Relaxed crystal structures

Ca2AlTiO5 (Ima2), relaxed in r2SCAN:
{"group": "Ima2", "cell": {"a": 14.392, "b": 5.681, "c": 5.367}, "sites": [["Ca", "8c", 0.1106, 0.0328, 0], ["Al", "4b", 0.25, 0.5762, 0.0313], ["Ti", "4a", 0, 0, 0.4881], ["O", "4b", 0.25, 0.6511, 0.3597], ["O", "8c", 0.0138, 0.7477, 0.2403], ["O", "8c", 0.1472, 0.0725, 0.4648]]}
